Relaxed structures: Fm-3m Pt(100) on Fm-3m HfB12(100)

13 cells of Pt(100) on 4 of HfB12(100), with [05-1] along [011]; the film is strained by +3.8% and +3.8% in the plane and −6.5% along its normal. The learned potential PET-MAD placed the film on the substrate, for up to three pairs of terminations. DFT then relaxed up to 6 Å on each side of the interface, with the rest of the substrate held and the rest of the film rigid, and the same atoms of each slab alone.

The interface (B144Hf12Pt78), relaxed in r2SCAN+rVV10:
234
Lattice="10.4137 0 0 0 10.4137 0 0 0 34.56" pbc="T T F"
B 0.997 0.992 6.875
B 6.204 0.992 6.875
B 4.22 4.213 6.871
B 9.427 4.213 6.871
B 0.997 6.199 6.875
B 6.204 6.199 6.875
B 4.22 9.42 6.871
B 9.427 9.42 6.871
B 4.622 0.585 6.969
B 9.829 0.585 6.969
B 0.588 4.624 6.956
B 5.794 4.624 6.956
B 4.622 5.792 6.969
B 9.829 5.792 6.969
B 0.588 9.831 6.956
B 5.794 9.831 6.956
B 1.96 1.957 7.71
B 7.167 1.957 7.71
B 3.253 3.252 7.71
B 8.46 3.252 7.71
B 1.96 7.164 7.71
B 7.167 7.164 7.71
B 3.253 8.459 7.71
B 8.46 8.459 7.71
B 3.636 1.574 7.932
B 8.843 1.574 7.932
B 1.576 3.632 7.921
B 6.783 3.632 7.921
B 3.636 6.781 7.932
B 8.843 6.781 7.932
B 1.576 8.839 7.921
B 6.783 8.839 7.921
B 2.561 0.844 9.121
B 7.768 0.844 9.121
B 0.848 2.566 9.121
B 4.365 2.642 9.121
B 6.055 2.566 9.121
B 9.572 2.642 9.121
B 2.637 4.362 9.121
B 7.844 4.362 9.121
B 2.561 6.051 9.121
B 7.768 6.051 9.121
B 0.848 7.772 9.121
B 4.365 7.849 9.121
B 6.055 7.772 9.121
B 9.572 7.849 9.121
B 2.637 9.569 9.121
B 7.844 9.569 9.121
Hf 0.002 5.203 9.375
Hf 5.209 5.203 9.375
Hf 0.002 10.409 9.375
Hf 5.209 10.409 9.375
B 1.711 1.711 10.389
B 3.48 1.729 10.386
B 6.918 1.711 10.389
B 8.687 1.729 10.386
B 1.731 3.478 10.392
B 3.499 3.498 10.386
B 6.938 3.478 10.392
B 8.706 3.498 10.386
B 1.711 6.918 10.389
B 3.48 6.936 10.386
B 6.918 6.918 10.389
B 8.687 6.936 10.386
B 1.731 8.685 10.392
B 3.499 8.705 10.386
B 6.938 8.685 10.392
B 8.706 8.705 10.386
B 0.884 0.884 11.589
B 4.323 0.884 11.589
B 6.091 0.884 11.589
B 9.53 0.884 11.589
B 0.884 4.323 11.589
B 4.323 4.323 11.589
B 6.091 4.323 11.589
B 9.53 4.323 11.589
B 0.884 6.091 11.589
B 4.323 6.091 11.589
B 6.091 6.091 11.589
B 9.53 6.091 11.589
B 0.884 9.53 11.589
B 4.323 9.53 11.589
B 6.091 9.53 11.589
B 9.53 9.53 11.589
B 3.431 0.024 12.842
B 5.192 1.773 12.85
B 1.775 5.183 12.842
B 5.231 6.983 12.842
B 10.388 8.639 12.843
B 1.751 0.026 12.855
B 0.012 1.747 12.869
B 0.013 3.434 12.85
B 5.193 3.46 12.868
B 3.455 5.181 12.855
B 6.977 5.222 12.851
B 8.664 5.221 12.867
B 10.388 6.959 12.854
Hf 2.604 7.812 12.891
Hf 7.809 7.812 12.926
B 5.231 8.663 12.855
B 6.957 10.4 12.867
B 8.643 10.399 12.851
Hf 2.603 2.603 12.955
Hf 7.809 2.604 12.968
B 9.529 0.846 14.111
B 0.894 0.884 14.15
B 4.283 0.925 14.105
B 6.06 0.889 14.108
B 0.923 4.283 14.106
B 4.314 4.324 14.149
B 9.561 4.318 14.11
B 6.092 4.361 14.109
B 0.892 6.077 14.07
B 4.339 6.1 14.069
B 6.135 6.137 14.11
B 9.529 6.099 14.144
B 0.868 9.521 14.07
B 4.314 9.544 14.071
B 6.091 9.523 14.145
B 9.485 9.485 14.112
B 8.675 1.655 15.305
B 6.878 1.75 15.288
B 8.745 3.458 15.292
B 6.945 3.551 15.303
B 1.717 6.912 15.277
B 3.508 6.918 15.286
B 1.7 8.704 15.287
B 3.491 8.71 15.279
B 3.507 1.747 15.393
B 1.699 3.462 15.395
B 6.962 6.92 15.385
B 8.656 8.703 15.387
B 1.675 1.664 15.473
B 3.533 3.546 15.473
B 8.756 6.874 15.476
B 6.863 8.748 15.478
Hf 0.117 5.236 16.284
Hf 5.18 5.318 16.287
Hf 0.03 10.299 16.287
Hf 5.088 10.389 16.283
B 2.608 6.062 16.478
B 0.853 7.799 16.474
B 4.353 7.817 16.477
B 2.602 9.563 16.476
B 7.701 1.042 16.644
B 9.377 2.504 16.642
B 6.242 2.698 16.638
B 7.915 4.171 16.641
B 2.694 0.826 16.664
B 0.703 2.536 16.689
B 4.505 2.671 16.686
B 2.515 4.387 16.66
B 7.897 5.912 16.691
B 6.028 7.73 16.661
B 9.593 7.889 16.657
B 7.72 9.713 16.694
Pt 7.807 2.611 18.227
Pt 3.679 1.741 18.381
Pt 1.53 3.482 18.377
Pt 6.932 6.737 18.369
Pt 8.696 8.888 18.366
Pt 3.066 5.854 18.486
Pt 0.653 7.357 18.484
Pt 4.562 8.276 18.482
Pt 2.146 9.78 18.484
Pt 6.364 0.124 18.573
Pt 10.299 1.161 18.578
Pt 5.324 4.067 18.59
Pt 9.264 5.089 18.577
Pt 8.304 0.648 20.403
Pt 1.835 1.431 20.446
Pt 5.853 2.117 20.405
Pt 9.771 3.1 20.407
Pt 3.369 3.789 20.447
Pt 7.323 4.572 20.407
Pt 0.981 5.403 20.404
Pt 5.019 6.195 20.406
Pt 8.991 7.048 20.434
Pt 2.606 7.818 20.419
Pt 6.636 8.585 20.435
Pt 0.192 9.442 20.402
Pt 4.231 10.23 20.402
Pt 6.241 0.192 22.27
Pt 10.224 1.037 22.275
Pt 3.82 1.797 22.276
Pt 7.811 2.609 22.275
Pt 1.39 3.422 22.277
Pt 5.398 4.181 22.273
Pt 9.383 5.028 22.271
Pt 2.996 5.817 22.261
Pt 7.001 6.606 22.273
Pt 0.603 7.426 22.259
Pt 4.607 8.209 22.259
Pt 8.624 9.029 22.273
Pt 2.214 9.817 22.26
Pt 8.212 0.607 24.079
Pt 1.804 1.408 24.079
Pt 5.809 2.209 24.079
Pt 9.814 3.01 24.079
Pt 3.406 3.811 24.079
Pt 7.411 4.612 24.079
Pt 1.003 5.413 24.079
Pt 5.008 6.214 24.079
Pt 9.013 7.015 24.079
Pt 2.605 7.816 24.079
Pt 6.61 8.617 24.079
Pt 0.202 9.419 24.079
Pt 4.207 10.22 24.079
Pt 6.212 0.207 25.917
Pt 10.218 1.008 25.917
Pt 3.809 1.809 25.917
Pt 7.814 2.61 25.917
Pt 1.406 3.412 25.917
Pt 5.411 4.213 25.917
Pt 9.417 5.014 25.917
Pt 3.008 5.815 25.917
Pt 7.013 6.616 25.917
Pt 0.605 7.417 25.917
Pt 4.61 8.218 25.917
Pt 8.616 9.019 25.917
Pt 2.207 9.82 25.917
Pt 8.216 0.61 27.707
Pt 1.808 1.411 27.707
Pt 5.813 2.212 27.707
Pt 9.818 3.013 27.707
Pt 3.41 3.814 27.707
Pt 7.415 4.615 27.707
Pt 1.006 5.416 27.707
Pt 5.012 6.217 27.707
Pt 9.017 7.018 27.707
Pt 2.609 7.819 27.707
Pt 6.614 8.62 27.707
Pt 0.205 9.421 27.707
Pt 4.211 10.222 27.707

The strained slab of Fm-3m Pt(100) alone (Pt78), relaxed in r2SCAN+rVV10:
78
Lattice="10.4137 0 0 0 10.4137 0 0 0 22.4" pbc="T T F"
Pt 6.209 0.208 6.69
Pt 10.214 1.009 6.69
Pt 3.805 1.81 6.69
Pt 7.811 2.611 6.69
Pt 1.402 3.412 6.69
Pt 5.408 4.213 6.69
Pt 9.413 5.014 6.69
Pt 3.004 5.815 6.69
Pt 7.01 6.616 6.69
Pt 0.601 7.417 6.69
Pt 4.607 8.218 6.69
Pt 8.612 9.019 6.69
Pt 2.203 9.82 6.69
Pt 8.211 0.608 8.475
Pt 1.802 1.409 8.475
Pt 5.808 2.21 8.475
Pt 9.813 3.011 8.475
Pt 3.404 3.812 8.475
Pt 7.41 4.613 8.475
Pt 1.001 5.414 8.475
Pt 5.006 6.215 8.475
Pt 9.012 7.016 8.475
Pt 2.603 7.817 8.475
Pt 6.609 8.618 8.475
Pt 0.2 9.419 8.475
Pt 4.205 10.22 8.475
Pt 6.207 0.207 10.294
Pt 10.213 1.008 10.294
Pt 3.804 1.809 10.294
Pt 7.809 2.61 10.294
Pt 1.401 3.411 10.294
Pt 5.406 4.212 10.294
Pt 9.411 5.013 10.294
Pt 3.003 5.814 10.294
Pt 7.008 6.615 10.294
Pt 0.6 7.416 10.294
Pt 4.605 8.217 10.294
Pt 8.61 9.018 10.294
Pt 2.202 9.82 10.294
Pt 8.21 0.608 12.121
Pt 1.801 1.409 12.121
Pt 5.806 2.21 12.121
Pt 9.812 3.011 12.121
Pt 3.403 3.812 12.121
Pt 7.408 4.613 12.121
Pt 1 5.414 12.121
Pt 5.005 6.215 12.121
Pt 9.011 7.016 12.121
Pt 2.602 7.817 12.121
Pt 6.607 8.618 12.121
Pt 0.199 9.419 12.121
Pt 4.204 10.22 12.121
Pt 6.21 0.208 13.96
Pt 10.215 1.009 13.96
Pt 3.807 1.81 13.96
Pt 7.812 2.611 13.96
Pt 1.403 3.412 13.96
Pt 5.409 4.213 13.96
Pt 9.414 5.014 13.96
Pt 3.005 5.815 13.96
Pt 7.011 6.616 13.96
Pt 0.602 7.417 13.96
Pt 4.608 8.218 13.96
Pt 8.613 9.019 13.96
Pt 2.204 9.82 13.96
Pt 8.213 0.61 15.75
Pt 1.805 1.411 15.75
Pt 5.81 2.212 15.75
Pt 9.815 3.013 15.75
Pt 3.407 3.814 15.75
Pt 7.412 4.615 15.75
Pt 1.004 5.416 15.75
Pt 5.009 6.217 15.75
Pt 9.014 7.019 15.75
Pt 2.606 7.82 15.75
Pt 6.611 8.621 15.75
Pt 0.203 9.422 15.75
Pt 4.208 10.223 15.75

The interface (B144Hf12Pt78), relaxed in r2SCAN+rVV10:
234
Lattice="10.4137 0 0 0 10.4137 0 0 0 34.56" pbc="T T F"
B 3.691 0.273 6.882
B 8.898 0.273 6.882
B 4.933 1.516 6.878
B 10.14 1.516 6.878
B 3.691 5.48 6.882
B 8.898 5.48 6.882
B 4.933 6.722 6.878
B 10.14 6.722 6.878
B 2.062 0.059 7.148
B 7.269 0.059 7.148
B 2.062 5.266 7.148
B 7.269 5.266 7.148
B 5.146 3.142 7.15
B 10.353 3.142 7.15
B 5.146 8.348 7.15
B 10.353 8.348 7.15
Hf 2.689 2.523 7.414
Hf 7.896 2.523 7.414
Hf 2.689 7.729 7.414
Hf 7.896 7.729 7.414
B 1.004 4.203 8.024
B 6.211 4.203 8.024
B 1.004 9.41 8.024
B 6.211 9.41 8.024
B 0.925 0.887 8.117
B 6.132 0.887 8.117
B 4.324 4.284 8.121
B 9.53 4.284 8.121
B 0.925 6.094 8.117
B 6.132 6.094 8.117
B 4.324 9.491 8.121
B 9.53 9.491 8.121
B 4.389 0.821 8.374
B 9.595 0.821 8.374
B 4.389 6.028 8.374
B 9.595 6.028 8.374
B 1.727 1.683 9.428
B 6.934 1.683 9.428
B 1.737 3.471 9.392
B 3.525 3.482 9.429
B 6.944 3.471 9.392
B 8.732 3.482 9.429
B 1.727 6.89 9.428
B 6.934 6.89 9.428
B 1.737 8.678 9.392
B 3.525 8.689 9.429
B 6.944 8.678 9.392
B 8.732 8.689 9.429
B 3.52 1.689 9.534
B 8.727 1.689 9.534
B 3.52 6.895 9.534
B 8.727 6.895 9.534
Hf 5.205 0.003 10.725
Hf 10.412 0.003 10.725
B 2.566 0.817 10.716
B 7.772 0.817 10.716
B 0.858 2.616 10.685
B 4.39 2.641 10.716
B 6.064 2.616 10.685
B 9.596 2.641 10.716
B 2.59 4.35 10.686
B 7.797 4.35 10.686
Hf 5.205 5.21 10.725
Hf 10.412 5.21 10.725
B 2.566 6.024 10.716
B 7.772 6.024 10.716
B 0.858 7.823 10.685
B 4.39 7.848 10.716
B 6.064 7.823 10.685
B 9.596 7.848 10.716
B 2.59 9.557 10.686
B 7.797 9.557 10.686
B 1.719 1.719 11.957
B 3.487 1.719 11.957
B 6.926 1.719 11.957
B 8.694 1.719 11.957
B 1.719 3.487 11.957
B 3.487 3.487 11.957
B 6.926 3.487 11.957
B 8.694 3.487 11.957
B 1.719 6.926 11.957
B 3.487 6.926 11.957
B 6.926 6.926 11.957
B 8.694 6.926 11.957
B 1.719 8.694 11.957
B 3.487 8.694 11.957
B 6.926 8.694 11.957
B 8.694 8.694 11.957
B 9.589 5.966 13.003
B 6.013 9.622 12.998
B 9.6 9.65 12.995
B 0.8 0.82 13.135
B 0.907 4.344 13.131
B 4.325 6.112 13.149
B 6.09 6.088 13.114
B 4.346 0.906 13.169
B 4.335 4.35 13.154
B 6.115 4.324 13.176
B 6.175 0.935 13.308
B 9.562 4.221 13.284
B 0.905 6.173 13.298
B 0.903 9.433 13.347
B 4.26 9.552 13.251
B 9.426 0.97 13.396
Hf 2.763 2.697 14.147
Hf 2.741 7.715 14.132
Hf 7.681 7.697 14.09
Hf 7.678 2.84 14.308
B 7.063 5.28 14.33
B 10.018 6.905 14.342
B 5.267 7.072 14.315
B 9.975 8.665 14.34
B 5.423 8.759 14.32
B 5.155 3.485 14.439
B 1.774 5.108 14.438
B 8.77 5.366 14.405
B 6.907 10.069 14.377
B 8.642 10.057 14.36
B 1.635 0.203 14.543
B 3.409 0.21 14.502
B 5.15 1.776 14.5
B 0.364 3.458 14.548
B 3.457 5.221 14.459
B 0.282 1.646 14.603
B 0.964 6.407 15.308
B 9.236 0.918 15.448
B 0.854 9.189 15.362
B 4.205 9.368 15.422
B 6.358 0.945 15.497
B 9.566 4.203 15.54
B 6.171 4.412 15.551
B 6.171 6.195 15.564
B 4.339 6.37 15.632
B 4.425 4.543 15.809
B 9.783 5.919 15.811
B 9.487 9.533 15.825
B 5.88 9.665 15.793
B 4.592 0.628 15.922
B 0.793 4.734 15.887
B 0.518 0.418 16.005
B 1.655 7.801 16.142
B 3.431 8.056 16.27
B 7.823 1.697 16.412
B 7.205 7.043 16.703
B 3.351 1.755 16.789
B 8.715 3.399 16.829
B 7 3.593 16.766
B 8.442 8.457 16.872
B 6.646 8.716 16.925
B 1.792 1.155 17.033
B 3.944 3.33 16.989
B 8.895 6.629 17.043
B 1.444 4.474 17.449
B 4.149 6.924 17.391
B 1.078 8.322 17.671
Pt 7.74 5.183 18.128
Pt 4.622 0.61 18.152
B 6.702 1.231 18.186
Pt 3.717 5.085 18.2
Pt 8.773 1.448 18.342
Pt 5.698 3.093 18.314
Pt 3.17 8.616 18.324
Pt 0.841 10.327 18.323
Pt 2.143 2.708 18.397
Pt 5.85 7.296 18.423
Pt 10.062 3.841 18.471
Pt 1.338 6.277 18.557
Pt 9.626 7.919 18.583
Pt 7.303 9.618 18.631
Pt 2.721 0.409 20.282
Pt 0.243 1.919 20.334
Pt 8.069 3.545 20.336
Pt 5.794 5.157 20.27
Pt 5.043 9.227 20.347
Pt 6.568 1.218 20.361
Pt 4.111 2.825 20.422
Pt 9.758 5.864 20.417
Pt 3.516 6.756 20.372
Pt 1.172 8.448 20.399
Pt 9.232 9.998 20.439
Pt 1.763 4.38 20.459
Pt 7.553 7.529 20.473
Pt 4.617 0.773 22.234
Pt 8.63 1.586 22.216
Pt 6.193 3.171 22.245
Pt 7.815 5.535 22.245
Pt 1.447 6.407 22.231
Pt 5.461 7.184 22.221
Pt 3.097 8.78 22.244
Pt 7.07 9.597 22.215
Pt 0.708 0.001 22.262
Pt 2.197 2.365 22.262
Pt 10.201 3.935 22.251
Pt 3.838 4.801 22.253
Pt 9.524 7.976 22.253
Pt 2.645 0.37 24.06
Pt 6.65 1.171 24.06
Pt 0.241 1.972 24.06
Pt 4.247 2.773 24.06
Pt 8.252 3.575 24.06
Pt 1.844 4.376 24.06
Pt 5.849 5.177 24.06
Pt 9.854 5.978 24.06
Pt 3.446 6.779 24.06
Pt 7.451 7.58 24.06
Pt 1.042 8.381 24.06
Pt 5.048 9.182 24.06
Pt 9.053 9.983 24.06
Pt 4.65 0.772 25.898
Pt 8.655 1.573 25.898
Pt 2.247 2.374 25.898
Pt 6.252 3.175 25.898
Pt 10.257 3.976 25.898
Pt 3.849 4.777 25.898
Pt 7.854 5.578 25.898
Pt 1.446 6.379 25.898
Pt 5.451 7.18 25.898
Pt 9.456 7.981 25.898
Pt 3.048 8.782 25.898
Pt 7.053 9.583 25.898
Pt 0.645 10.384 25.898
Pt 2.648 0.373 27.688
Pt 6.654 1.174 27.688
Pt 0.245 1.975 27.688
Pt 4.25 2.776 27.688
Pt 8.256 3.577 27.688
Pt 1.847 4.378 27.688
Pt 5.852 5.179 27.688
Pt 9.858 5.98 27.688
Pt 3.449 6.781 27.688
Pt 7.455 7.582 27.688
Pt 1.046 8.383 27.688
Pt 5.051 9.184 27.688
Pt 9.057 9.986 27.688
